Relaxed structures from a DFT study of the bcc W(110) / 7 Cl atoms per nm² / bcc W(110) junction

They can include metastable forms and reference structures, such as a clean host or a free molecule. Learned potentials proposed many of the starting structures, and made any amorphous part.

The stack (Cl4W84), relaxed in r2SCAN under constraints:
88
Lattice="7.7624 0 0 2.5875 7.3185 0 0 0 36" pbc="T T F"
W 3.881 0 6.5
W 1.294 0.915 6.5
W 6.469 1.83 6.5
W 3.881 2.744 6.5
W 1.294 3.659 6.5
W 6.469 4.574 6.5
W 3.881 5.489 6.5
W 9.056 6.404 6.5
W 0 0 8.741
W 5.175 0.915 8.741
W 2.587 1.83 8.741
W 7.762 2.744 8.741
W 5.175 3.659 8.741
W 2.587 4.574 8.741
W 7.762 5.489 8.741
W 5.175 6.404 8.741
W 1.297 0.904 10.991
W 6.472 1.826 10.981
W 3.871 2.748 10.962
W 9.043 3.655 11.001
W 6.469 4.577 10.983
W 3.883 5.487 10.98
W 9.06 6.389 10.994
W 6.476 7.316 11.001
W 5.128 0.977 13.148
W 0.026 0.003 13.223
W 2.59 1.829 13.217
W 7.774 2.754 13.235
W 5.195 3.644 13.183
W 2.613 4.534 13.226
W 5.173 6.383 13.236
W 7.77 5.459 13.284
Cl 8.663 6.993 14.955
W 3.876 5.379 15.391
W 1.409 1.018 15.47
W 3.893 2.738 15.492
W 1.328 3.661 15.463
W 6.432 4.468 15.491
W 6.291 7.238 15.482
Cl 6.123 2.19 16.27
Cl 2.804 6.886 17.017
W 2.596 1.872 17.825
W 7.893 2.823 17.818
W 2.579 4.596 17.79
W 7.62 5.354 17.803
W 5.055 6.416 17.793
W 5.066 3.702 17.898
Cl 5.59 0.356 18.33
W 3.849 0.027 19.992
W 6.44 4.587 20.046
W 1.299 0.93 20.05
W 6.474 1.858 20.056
W 3.844 2.79 20.054
W 9.051 3.669 20.068
W 3.864 5.523 20.1
W 9.091 6.342 20.134
W 7.753 0.013 22.304
W 5.155 0.932 22.29
W 2.573 1.825 22.285
W 7.745 2.76 22.296
W 5.166 3.668 22.309
W 2.581 4.571 22.327
W 7.754 5.505 22.285
W 5.172 6.409 22.307
W 3.876 0.008 24.532
W 1.286 0.925 24.538
W 6.46 1.835 24.539
W 3.874 2.749 24.544
W 9.049 3.667 24.532
W 6.46 4.58 24.546
W 3.872 5.498 24.543
W 9.049 6.414 24.54
W 7.755 0.007 26.785
W 5.167 0.922 26.785
W 2.58 1.837 26.785
W 7.755 2.751 26.785
W 5.167 3.666 26.785
W 2.58 4.581 26.785
W 7.755 5.496 26.785
W 5.167 6.411 26.785
W 3.873 0.007 29.026
W 1.286 0.922 29.026
W 6.461 1.837 29.026
W 3.873 2.751 29.026
W 9.048 3.666 29.026
W 6.461 4.581 29.026
W 3.873 5.496 29.026
W 9.048 6.411 29.026

The stack (Cl4W84), relaxed in r2SCAN under constraints:
88
Lattice="7.7624 0 0 2.5875 7.3185 0 0 0 36" pbc="T T F"
W 3.881 0 6.5
W 1.294 0.915 6.5
W 6.469 1.83 6.5
W 3.881 2.744 6.5
W 1.294 3.659 6.5
W 6.469 4.574 6.5
W 3.881 5.489 6.5
W 9.056 6.404 6.5
W 0 0 8.741
W 5.175 0.915 8.741
W 2.587 1.83 8.741
W 7.762 2.744 8.741
W 5.175 3.659 8.741
W 2.587 4.574 8.741
W 7.762 5.489 8.741
W 5.175 6.404 8.741
W 3.885 0 10.988
W 1.297 0.918 10.989
W 6.475 1.831 10.988
W 3.882 2.744 10.984
W 9.055 3.666 10.986
W 6.469 4.575 10.988
W 3.883 5.491 10.985
W 9.059 6.408 10.988
W 5.164 0.916 13.22
W 2.571 1.833 13.22
W 7.762 2.733 13.237
W 5.178 3.661 13.219
W 2.595 4.571 13.22
W 7.773 5.478 13.221
W 5.177 6.406 13.228
W 2.588 7.308 13.229
W 3.901 0.044 15.36
W 3.876 2.756 15.419
W 6.497 4.562 15.422
W 9.083 6.382 15.39
W 1.255 0.938 15.495
W 6.494 1.852 15.472
W 1.319 3.657 15.479
W 3.926 5.47 15.472
Cl 4.352 0.55 17.803
W 2.491 1.915 17.809
W 7.763 2.798 17.805
W 5.084 3.103 17.801
W 2.599 4.496 17.803
Cl 6.64 4.917 17.802
Cl 9.133 6.514 17.801
Cl 4.22 6.592 17.787
W 1.256 0.947 20.116
W 6.492 1.861 20.135
W 1.317 3.666 20.128
W 3.925 5.481 20.133
W 3.897 0.054 20.243
W 3.875 2.766 20.188
W 6.495 4.573 20.184
W 9.083 6.392 20.214
W 7.76 0 22.378
W 5.162 0.927 22.385
W 2.57 1.844 22.387
W 7.761 2.744 22.37
W 5.176 3.672 22.387
W 2.594 4.582 22.385
W 7.771 5.49 22.384
W 5.175 6.416 22.379
W 3.884 0.01 24.618
W 1.295 0.928 24.618
W 6.474 1.841 24.619
W 3.881 2.754 24.623
W 9.054 3.676 24.621
W 6.467 4.585 24.618
W 3.881 5.501 24.621
W 9.058 6.418 24.618
W 7.761 0.01 26.866
W 5.174 0.925 26.866
W 2.586 1.839 26.866
W 7.761 2.754 26.866
W 5.174 3.669 26.866
W 2.586 4.584 26.866
W 7.761 5.499 26.866
W 5.174 6.413 26.866
W 3.88 0.01 29.106
W 1.292 0.925 29.106
W 6.467 1.839 29.106
W 3.88 2.754 29.106
W 9.055 3.669 29.106
W 6.467 4.584 29.106
W 3.88 5.499 29.106
W 9.055 6.413 29.106

The stack (Cl4W76), relaxed in r2SCAN under constraints:
80
Lattice="7.7624 0 0 2.5875 7.3185 0 0 0 36" pbc="T T F"
W 3.881 0 6.5
W 1.294 0.915 6.5
W 6.469 1.83 6.5
W 3.881 2.744 6.5
W 1.294 3.659 6.5
W 6.469 4.574 6.5
W 3.881 5.489 6.5
W 9.056 6.404 6.5
W 0 0 8.741
W 5.175 0.915 8.741
W 2.587 1.83 8.741
W 7.762 2.744 8.741
W 5.175 3.659 8.741
W 2.587 4.574 8.741
W 7.762 5.489 8.741
W 5.175 6.404 8.741
W 1.301 0.904 10.984
W 6.47 1.83 10.989
W 3.877 2.73 10.989
W 9.044 3.658 10.982
W 6.448 4.573 10.983
W 3.878 5.477 10.997
W 9.057 6.404 10.98
W 6.475 7.314 10.984
W 7.778 2.789 13.124
W 5.218 0.896 13.23
W 2.613 1.807 13.151
W 5.14 3.683 13.245
W 2.612 4.593 13.229
W 7.76 5.501 13.179
W 5.201 6.398 13.237
W 2.616 7.304 13.181
Cl 0.174 0.336 15.561
Cl 2.662 1.934 15.562
Cl 5.511 2.004 15.554
Cl 8.227 3.283 15.566
W 6.366 4.647 15.574
W 3.874 5.535 15.565
W 8.958 5.854 15.569
W 6.475 7.231 15.567
W 5.213 0.893 17.89
W 5.131 3.68 17.875
W 2.607 4.592 17.896
W 7.752 5.495 17.95
W 5.194 6.4 17.889
W 2.609 7.304 17.943
W 2.609 1.806 17.977
W 7.772 2.784 18.005
W 1.297 0.902 20.144
W 6.464 1.829 20.138
W 3.875 2.73 20.139
W 9.037 3.657 20.146
W 6.445 4.575 20.147
W 3.873 5.475 20.131
W 9.051 6.404 20.148
W 6.469 7.313 20.147
W 5.17 0.913 22.382
W 2.583 1.831 22.379
W 7.759 2.741 22.379
W 5.17 3.659 22.379
W 2.587 4.572 22.379
W 7.756 5.484 22.384
W 5.168 6.407 22.381
W 10.344 7.316 22.379
W 1.286 0.912 24.626
W 6.461 1.827 24.626
W 3.873 2.742 24.626
W 9.048 3.656 24.626
W 6.461 4.571 24.626
W 3.873 5.486 24.626
W 9.048 6.401 24.626
W 6.461 7.316 24.626
W 5.167 0.912 26.867
W 2.58 1.827 26.867
W 7.755 2.742 26.867
W 5.167 3.656 26.867
W 2.58 4.571 26.867
W 7.755 5.486 26.867
W 5.167 6.401 26.867
W 10.342 7.316 26.867

The stack (Cl4W84), relaxed in r2SCAN under constraints:
88
Lattice="7.7624 0 0 2.5875 7.3185 0 0 0 36" pbc="T T F"
W 3.881 0 6.5
W 1.294 0.915 6.5
W 6.469 1.83 6.5
W 3.881 2.744 6.5
W 1.294 3.659 6.5
W 6.469 4.574 6.5
W 3.881 5.489 6.5
W 9.056 6.404 6.5
W 0 0 8.741
W 5.175 0.915 8.741
W 2.587 1.83 8.741
W 7.762 2.744 8.741
W 5.175 3.659 8.741
W 2.587 4.574 8.741
W 7.762 5.489 8.741
W 5.175 6.404 8.741
W 1.289 0.917 10.985
W 6.464 1.828 10.988
W 3.878 2.739 10.988
W 1.293 3.659 10.988
W 6.468 4.57 10.988
W 3.882 5.487 10.983
W 9.054 6.401 10.985
W 6.466 7.316 10.99
W 5.184 0.91 13.231
W 2.6 1.826 13.237
W 7.768 2.732 13.221
W 5.178 3.669 13.22
W 2.585 4.573 13.218
W 7.76 5.488 13.229
W 5.178 6.42 13.22
W 2.588 7.312 13.219
W 6.481 1.798 15.389
W 1.296 3.627 15.422
W 6.42 4.571 15.359
W 3.873 5.498 15.419
W 3.872 0.047 15.498
W 1.288 0.89 15.478
W 3.851 2.73 15.475
W 9.059 6.355 15.471
W 2.536 1.846 17.807
Cl 6.339 1.799 17.801
Cl 8.679 3.615 17.802
Cl 5.799 4.32 17.805
W 3.148 4.47 17.802
W 5.119 6.524 17.814
Cl 7.913 6.454 17.771
W 2.653 7.284 17.805
W 3.857 0.051 20.121
W 1.275 0.898 20.132
W 3.839 2.737 20.136
W 9.042 6.364 20.136
W 6.465 1.803 20.216
W 9.043 3.637 20.185
W 6.407 4.584 20.244
W 3.858 5.505 20.19
W 7.747 0.001 22.387
W 5.169 0.919 22.379
W 2.584 1.835 22.373
W 7.753 2.74 22.385
W 5.163 3.677 22.388
W 2.57 4.58 22.39
W 7.745 5.496 22.38
W 5.162 6.427 22.389
W 3.864 0.006 24.619
W 1.274 0.925 24.623
W 6.45 1.836 24.62
W 3.864 2.748 24.62
W 9.041 3.667 24.62
W 6.453 4.578 24.62
W 3.867 5.496 24.625
W 9.04 6.409 24.623
W 7.748 0.009 26.867
W 5.161 0.923 26.867
W 2.573 1.838 26.867
W 7.748 2.753 26.867
W 5.161 3.668 26.867
W 2.573 4.583 26.867
W 7.748 5.497 26.867
W 5.161 6.412 26.867
W 3.867 0.009 29.108
W 1.28 0.923 29.108
W 6.454 1.838 29.108
W 3.867 2.753 29.108
W 9.042 3.668 29.108
W 6.454 4.583 29.108
W 3.867 5.497 29.108
W 9.042 6.412 29.108

The stack (Cl4W84), relaxed in r2SCAN under constraints:
88
Lattice="7.7624 0 0 2.5875 7.3185 0 0 0 36" pbc="T T F"
W 3.881 0 6.5
W 1.294 0.915 6.5
W 6.469 1.83 6.5
W 3.881 2.744 6.5
W 1.294 3.659 6.5
W 6.469 4.574 6.5
W 3.881 5.489 6.5
W 9.056 6.404 6.5
W 0 0 8.741
W 5.175 0.915 8.741
W 2.587 1.83 8.741
W 7.762 2.744 8.741
W 5.175 3.659 8.741
W 2.587 4.574 8.741
W 7.762 5.489 8.741
W 5.175 6.404 8.741
W 3.884 0.003 10.988
W 1.297 0.918 10.981
W 6.475 1.833 10.988
W 3.887 2.749 10.99
W 1.297 3.662 10.986
W 6.473 4.577 10.986
W 3.886 5.495 10.988
W 9.06 6.407 10.986
W 5.179 0.91 13.235
W 2.59 1.832 13.216
W 7.764 2.737 13.22
W 5.162 3.651 13.216
W 2.584 4.581 13.232
W 7.756 5.484 13.219
W 5.168 6.409 13.219
W 10.348 7.318 13.23
W 1.316 0.932 15.44
W 3.878 2.742 15.391
W 9.061 3.699 15.427
W 6.489 4.588 15.388
W 6.507 7.308 15.427
W 6.518 1.84 15.468
W 3.905 5.531 15.466
W 9.057 6.404 15.463
W 5.184 0.736 17.79
Cl 1.749 1.228 17.787
Cl 4.037 2.846 17.787
Cl 6.93 2.956 17.804
W 2.433 4.636 17.784
W 7.71 5.441 17.788
Cl 5.101 5.533 17.768
W 10.164 7.184 17.787
W 1.323 0.921 20.134
W 6.523 1.831 20.107
W 1.305 3.692 20.147
W 3.912 5.524 20.106
W 9.063 6.397 20.11
W 6.513 7.3 20.146
W 3.884 2.734 20.182
W 6.494 4.581 20.186
W 5.185 0.902 22.34
W 2.591 4.573 22.339
W 2.592 7.31 22.344
W 2.596 1.823 22.358
W 7.771 2.729 22.354
W 5.169 3.643 22.358
W 7.762 5.476 22.354
W 5.174 6.4 22.354
W 1.304 0.91 24.592
W 6.481 1.825 24.585
W 3.893 2.741 24.583
W 1.304 3.654 24.587
W 6.479 4.569 24.587
W 3.892 5.487 24.585
W 9.067 6.399 24.587
W 6.478 7.314 24.586
W 5.181 0.907 26.832
W 2.594 1.821 26.832
W 7.769 2.736 26.832
W 5.181 3.651 26.832
W 2.594 4.566 26.832
W 7.769 5.481 26.832
W 5.181 6.395 26.832
W 2.594 7.31 26.832
W 1.3 0.907 29.073
W 6.475 1.821 29.073
W 3.888 2.736 29.073
W 1.3 3.651 29.073
W 6.475 4.566 29.073
W 3.888 5.481 29.073
W 9.063 6.395 29.073
W 6.475 7.31 29.073

The stack (Cl4W83), relaxed in r2SCAN under constraints:
87
Lattice="7.7624 0 0 2.5875 7.3185 0 0 0 36" pbc="T T F"
W 3.881 0 6.5
W 1.294 0.915 6.5
W 6.469 1.83 6.5
W 3.881 2.744 6.5
W 1.294 3.659 6.5
W 6.469 4.574 6.5
W 3.881 5.489 6.5
W 9.056 6.404 6.5
W 0 0 8.741
W 5.175 0.915 8.741
W 2.587 1.83 8.741
W 7.762 2.744 8.741
W 5.175 3.659 8.741
W 2.587 4.574 8.741
W 7.762 5.489 8.741
W 5.175 6.404 8.741
W 1.295 0.916 10.988
W 6.469 1.83 10.986
W 3.88 2.743 10.988
W 1.295 3.66 10.988
W 6.464 4.573 10.987
W 3.881 5.489 10.977
W 9.06 6.404 10.987
W 6.467 7.318 10.988
W 5.176 0.924 13.225
W 2.587 1.83 13.241
W 7.761 2.735 13.225
W 5.169 3.672 13.218
W 2.588 4.56 13.236
W 7.762 5.489 13.213
W 5.174 6.418 13.236
W 2.593 7.305 13.217
W 6.469 1.83 15.341
W 3.846 0.008 15.436
W 1.329 3.652 15.436
W 6.477 4.608 15.391
W 9.048 6.37 15.391
W 1.303 0.88 15.487
W 3.872 2.779 15.488
W 3.881 5.489 15.498
Cl 7.917 1.711 17.742
W 2.586 1.83 17.748
Cl 6.699 4.467 17.748
W 2.603 4.7 17.747
W 5.157 6.279 17.748
Cl 8.824 6.512 17.747
Cl 5.017 1.95 17.752
W 1.301 0.881 20.007
W 3.869 2.781 20.008
W 3.879 5.49 19.997
W 3.843 0.009 20.059
W 1.327 3.652 20.059
W 6.475 4.609 20.104
W 9.046 6.371 20.104
W 6.466 1.83 20.154
W 5.174 0.925 22.269
W 2.585 1.831 22.254
W 7.759 2.736 22.27
W 5.166 3.673 22.277
W 2.585 4.561 22.259
W 7.76 5.49 22.282
W 5.172 6.419 22.259
W 2.591 7.306 22.277
W 3.877 0 24.506
W 1.292 0.917 24.506
W 6.466 1.831 24.509
W 3.878 2.744 24.506
W 9.055 3.661 24.506
W 6.462 4.574 24.508
W 3.879 5.49 24.518
W 9.058 6.405 24.508
W 7.76 0.001 26.754
W 5.173 0.916 26.754
W 2.585 1.83 26.754
W 7.76 2.745 26.754
W 5.173 3.66 26.754
W 2.585 4.575 26.754
W 7.76 5.49 26.754
W 5.173 6.404 26.754
W 3.879 0.001 28.994
W 1.291 0.916 28.994
W 6.466 1.83 28.994
W 3.879 2.745 28.994
W 9.054 3.66 28.994
W 6.466 4.575 28.994
W 3.879 5.49 28.994
W 9.054 6.404 28.994

The stack (Cl4W76), relaxed in r2SCAN under constraints:
80
Lattice="7.7624 0 0 2.5875 7.3185 0 0 0 36" pbc="T T F"
W 3.881 0 6.5
W 1.294 0.915 6.5
W 6.469 1.83 6.5
W 3.881 2.744 6.5
W 1.294 3.659 6.5
W 6.469 4.574 6.5
W 3.881 5.489 6.5
W 9.056 6.404 6.5
W 0 0 8.741
W 5.175 0.915 8.741
W 2.587 1.83 8.741
W 7.762 2.744 8.741
W 5.175 3.659 8.741
W 2.587 4.574 8.741
W 7.762 5.489 8.741
W 5.175 6.404 8.741
W 3.884 0.011 10.996
W 1.314 0.915 10.982
W 6.481 1.831 10.982
W 3.887 2.758 10.988
W 1.293 3.658 10.988
W 6.462 4.584 10.984
W 3.874 5.492 10.985
W 9.055 6.403 10.98
W 7.75 2.7 13.126
W 5.151 0.897 13.226
W 2.621 1.806 13.239
W 5.148 3.682 13.152
W 2.544 4.592 13.23
W 7.735 5.503 13.181
W 5.149 6.411 13.235
W 2.59 7.306 13.177
W 1.394 0.852 15.56
Cl 7.292 2.212 15.562
Cl 2.246 3.485 15.585
Cl 5.096 3.563 15.563
Cl 7.583 5.159 15.561
W 3.874 5.586 15.564
W 9.154 6.956 15.569
W 6.475 7.281 15.56
W 0.007 0.013 17.945
W 5.152 0.915 17.891
W 2.629 1.827 17.866
W 2.544 4.616 17.886
W 7.736 5.524 17.939
W 5.151 6.427 17.885
W 7.745 2.724 18.003
W 5.151 3.703 17.974
W 3.885 0.035 20.125
W 1.315 0.934 20.142
W 6.483 1.852 20.142
W 3.883 2.778 20.132
W 9.056 3.679 20.133
W 6.461 4.608 20.141
W 3.876 5.515 20.143
W 9.056 6.424 20.143
W 7.764 0.025 22.38
W 5.17 0.936 22.375
W 2.587 1.85 22.374
W 7.761 2.767 22.376
W 5.174 3.677 22.376
W 2.588 4.596 22.378
W 7.764 5.511 22.376
W 5.177 6.42 22.378
W 3.883 0.023 24.623
W 1.296 0.937 24.623
W 6.471 1.852 24.623
W 3.883 2.767 24.623
W 9.058 3.682 24.623
W 6.471 4.597 24.623
W 3.883 5.511 24.623
W 9.058 6.426 24.623
W 7.765 0.023 26.864
W 5.177 0.937 26.864
W 2.59 1.852 26.864
W 7.765 2.767 26.864
W 5.177 3.682 26.864
W 2.59 4.597 26.864
W 7.765 5.511 26.864
W 5.177 6.426 26.864

The stack (Cl4W76), relaxed in r2SCAN under constraints:
80
Lattice="7.7624 0 0 2.5875 7.3185 0 0 0 36" pbc="T T F"
W 3.881 0 6.5
W 1.294 0.915 6.5
W 6.469 1.83 6.5
W 3.881 2.744 6.5
W 1.294 3.659 6.5
W 6.469 4.574 6.5
W 3.881 5.489 6.5
W 9.056 6.404 6.5
W 0 0 8.741
W 5.175 0.915 8.741
W 2.587 1.83 8.741
W 7.762 2.744 8.741
W 5.175 3.659 8.741
W 2.587 4.574 8.741
W 7.762 5.489 8.741
W 5.175 6.404 8.741
W 1.282 0.916 10.98
W 6.463 1.825 10.991
W 3.882 2.737 10.996
W 1.293 3.658 10.976
W 6.465 4.562 10.981
W 3.863 5.476 10.976
W 9.05 6.406 10.994
W 6.457 7.31 10.981
W 5.196 6.416 13.142
W 0.021 0.039 13.223
W 5.174 0.911 13.222
W 2.623 1.816 13.187
W 7.782 2.757 13.195
W 5.221 3.665 13.224
W 2.58 4.567 13.153
W 7.763 5.525 13.186
Cl 1.204 0.034 15.528
W 6.273 1.686 15.549
Cl 8.205 3.046 15.545
Cl 2.727 4.662 15.544
W 8.892 6.457 15.55
W 3.88 2.556 15.552
Cl 5.623 4.768 15.557
W 6.407 7.262 15.55
W 0.023 0.025 17.863
W 5.172 0.899 17.87
W 2.622 1.802 17.903
W 7.785 2.744 17.891
W 5.22 3.654 17.864
W 2.582 4.556 17.94
W 7.764 5.512 17.902
W 5.192 6.402 17.944
W 1.283 0.902 20.11
W 6.464 1.813 20.101
W 3.882 2.723 20.098
W 1.294 3.645 20.115
W 6.468 4.55 20.11
W 3.866 5.463 20.115
W 9.05 6.395 20.097
W 6.458 7.297 20.111
W 5.176 0.901 22.346
W 2.587 1.816 22.344
W 5.178 3.646 22.343
W 2.589 4.562 22.343
W 7.762 5.475 22.345
W 5.175 6.39 22.346
W 2.589 7.308 22.344
W 7.762 2.731 22.352
W 1.289 0.899 24.591
W 6.464 1.813 24.591
W 3.876 2.728 24.591
W 1.289 3.643 24.591
W 6.464 4.558 24.591
W 3.876 5.473 24.591
W 9.051 6.387 24.591
W 6.464 7.302 24.591
W 5.17 0.899 26.832
W 2.582 1.813 26.832
W 7.757 2.728 26.832
W 5.17 3.643 26.832
W 2.582 4.558 26.832
W 7.757 5.473 26.832
W 5.17 6.387 26.832
W 2.582 7.302 26.832

The stack (Cl4W75), relaxed in r2SCAN under constraints:
79
Lattice="7.7624 0 0 2.5875 7.3185 0 0 0 36" pbc="T T F"
W 3.881 0 6.5
W 1.294 0.915 6.5
W 6.469 1.83 6.5
W 3.881 2.744 6.5
W 1.294 3.659 6.5
W 6.469 4.574 6.5
W 3.881 5.489 6.5
W 9.056 6.404 6.5
W 0 0 8.741
W 5.175 0.915 8.741
W 2.587 1.83 8.741
W 7.762 2.744 8.741
W 5.175 3.659 8.741
W 2.587 4.574 8.741
W 7.762 5.489 8.741
W 5.175 6.404 8.741
W 3.881 0 11.002
W 1.293 0.906 10.986
W 6.464 1.841 10.98
W 3.881 2.73 10.998
W 1.294 3.659 10.973
W 6.469 4.588 10.997
W 3.886 5.477 10.979
W 9.057 6.413 10.986
W 0 0.001 13.104
W 5.168 0.95 13.243
W 2.626 1.821 13.195
W 7.77 2.781 13.152
W 2.579 4.538 13.152
W 7.724 5.498 13.195
W 5.182 6.368 13.242
W 5.175 3.659 13.257
W 3.88 0 15.51
Cl 6.311 0.121 15.502
Cl 7.992 2.638 15.507
W 3.893 2.871 15.508
W 6.454 4.449 15.508
Cl 2.356 4.683 15.507
Cl 4.035 7.201 15.49
W 5.163 0.949 17.767
W 2.621 1.823 17.817
W 5.173 3.661 17.753
W 7.724 5.498 17.817
W 5.182 6.372 17.766
W 7.76 0.001 17.914
W 7.769 2.779 17.865
W 2.576 4.543 17.865
W 3.878 0.001 20.012
W 1.29 0.907 20.029
W 6.46 1.845 20.037
W 3.879 2.732 20.019
W 9.054 3.66 20.041
W 6.465 4.589 20.019
W 3.885 5.476 20.037
W 9.055 6.414 20.029
W 7.76 0.001 22.268
W 5.171 0.915 22.265
W 2.587 1.832 22.265
W 7.756 2.745 22.267
W 5.172 3.66 22.277
W 2.589 4.576 22.267
W 7.758 5.489 22.266
W 5.174 6.406 22.265
W 3.879 0.001 24.513
W 1.291 0.916 24.513
W 6.466 1.831 24.513
W 3.879 2.745 24.513
W 9.054 3.66 24.513
W 6.466 4.575 24.513
W 3.879 5.49 24.513
W 9.054 6.405 24.513
W 7.76 0.001 26.754
W 5.173 0.916 26.754
W 2.585 1.831 26.754
W 7.76 2.745 26.754
W 5.173 3.66 26.754
W 2.585 4.575 26.754
W 7.76 5.49 26.754
W 5.173 6.405 26.754

The stack (Cl4W76), relaxed in r2SCAN under constraints:
80
Lattice="7.7624 0 0 2.5875 7.3185 0 0 0 36" pbc="T T F"
W 3.881 0 6.5
W 1.294 0.915 6.5
W 6.469 1.83 6.5
W 3.881 2.744 6.5
W 1.294 3.659 6.5
W 6.469 4.574 6.5
W 3.881 5.489 6.5
W 9.056 6.404 6.5
W 0 0 8.741
W 5.175 0.915 8.741
W 2.587 1.83 8.741
W 7.762 2.744 8.741
W 5.175 3.659 8.741
W 2.587 4.574 8.741
W 7.762 5.489 8.741
W 5.175 6.404 8.741
W 3.895 0.007 11.001
W 1.307 0.911 10.987
W 6.467 1.826 10.992
W 3.88 2.741 10.99
W 1.291 3.649 11.006
W 6.463 4.588 10.965
W 3.881 5.483 10.974
W 9.06 6.394 10.984
W 7.719 2.808 13.148
W 5.178 0.92 13.224
W 5.176 3.673 13.212
W 2.602 4.561 13.22
W 7.769 5.483 13.233
W 5.201 6.38 13.226
W 2.615 7.252 13.179
W 2.629 1.809 13.285
Cl 0.846 1.401 14.924
W 6.378 4.648 15.431
W 3.93 2.849 15.53
W 1.415 3.74 15.516
W 3.882 5.499 15.478
W 9.027 6.253 15.455
W 6.408 7.235 15.529
Cl 5.913 1.297 15.731
Cl 7.363 3.232 17.117
Cl 0.694 0.695 17.71
W 2.696 1.997 17.825
W 2.579 4.672 17.841
W 5.1 6.443 17.798
W 5.034 0.939 17.939
W 5.134 3.791 17.897
W 7.736 5.501 17.883
W 3.775 0.038 20.096
W 1.185 0.964 20.063
W 6.34 1.877 20.11
W 3.787 2.8 20.089
W 8.971 3.712 20.084
W 6.396 4.629 20.124
W 3.782 5.517 20.101
W 8.976 6.455 20.065
W 7.682 0.049 22.318
W 5.089 0.973 22.309
W 2.499 1.873 22.326
W 7.681 2.798 22.319
W 5.088 3.717 22.337
W 2.494 4.618 22.313
W 7.686 5.55 22.322
W 5.087 6.459 22.321
W 3.79 0.051 24.564
W 1.203 0.965 24.564
W 6.378 1.88 24.564
W 3.79 2.795 24.564
W 8.965 3.71 24.564
W 6.378 4.625 24.564
W 3.79 5.54 24.564
W 8.965 6.454 24.564
W 7.672 0.051 26.805
W 5.084 0.965 26.805
W 2.497 1.88 26.805
W 7.672 2.795 26.805
W 5.084 3.71 26.805
W 2.497 4.625 26.805
W 7.672 5.54 26.805
W 5.084 6.454 26.805

The stack (Cl4W85), relaxed in r2SCAN under constraints:
89
Lattice="7.7624 0 0 2.5875 7.3185 0 0 0 36" pbc="T T F"
W 3.881 0 6.5
W 1.294 0.915 6.5
W 6.469 1.83 6.5
W 3.881 2.744 6.5
W 1.294 3.659 6.5
W 6.469 4.574 6.5
W 3.881 5.489 6.5
W 9.056 6.404 6.5
W 0 0 8.741
W 5.175 0.915 8.741
W 2.587 1.83 8.741
W 7.762 2.744 8.741
W 5.175 3.659 8.741
W 2.587 4.574 8.741
W 7.762 5.489 8.741
W 5.175 6.404 8.741
W 1.296 0.912 10.984
W 6.47 1.831 10.988
W 3.88 2.743 10.988
W 9.054 3.662 10.984
W 6.465 4.577 10.988
W 3.881 5.487 10.99
W 9.056 6.405 10.99
W 6.472 7.316 10.987
W 5.165 0.914 13.234
W 2.587 1.839 13.212
W 7.763 2.735 13.212
W 5.185 3.66 13.234
W 2.596 4.578 13.224
W 7.763 5.476 13.228
W 5.175 6.416 13.228
W 10.341 7.315 13.224
W 3.855 0.022 15.4
W 6.495 4.552 15.4
W 3.878 5.497 15.434
W 9.059 6.395 15.434
W 1.266 0.946 15.459
W 6.47 1.811 15.473
W 3.88 2.763 15.473
W 1.321 3.628 15.458
Cl 4.104 0.086 17.855
W 7.706 0.357 17.856
W 2.481 1.77 17.855
W 5.175 2.288 17.855
W 7.868 2.805 17.855
W 2.643 4.219 17.854
Cl 6.246 4.49 17.855
Cl 8.744 5.896 17.855
Cl 4.193 5.999 17.855
W 6.469 1.813 20.237
W 3.879 2.764 20.237
W 3.854 0.023 20.31
W 1.266 0.948 20.252
W 1.321 3.629 20.251
W 6.494 4.554 20.31
W 3.878 5.499 20.275
W 9.058 6.397 20.276
W 5.164 0.916 22.476
W 2.587 1.84 22.498
W 7.762 2.737 22.498
W 5.184 3.661 22.476
W 2.595 4.579 22.486
W 7.762 5.478 22.482
W 5.174 6.418 22.482
W 10.341 7.316 22.486
W 1.295 0.913 24.725
W 6.469 1.832 24.722
W 3.88 2.745 24.722
W 9.053 3.663 24.725
W 6.464 4.578 24.722
W 3.88 5.488 24.719
W 9.055 6.407 24.719
W 6.471 7.317 24.722
W 7.762 0.001 26.968
W 5.174 0.916 26.968
W 2.587 1.831 26.968
W 7.762 2.746 26.968
W 5.174 3.661 26.968
W 2.587 4.575 26.968
W 7.762 5.49 26.968
W 5.174 6.405 26.968
W 3.88 0.001 29.209
W 1.293 0.916 29.209
W 6.468 1.831 29.209
W 3.88 2.746 29.209
W 9.055 3.661 29.209
W 6.468 4.575 29.209
W 3.88 5.49 29.209
W 9.055 6.405 29.209
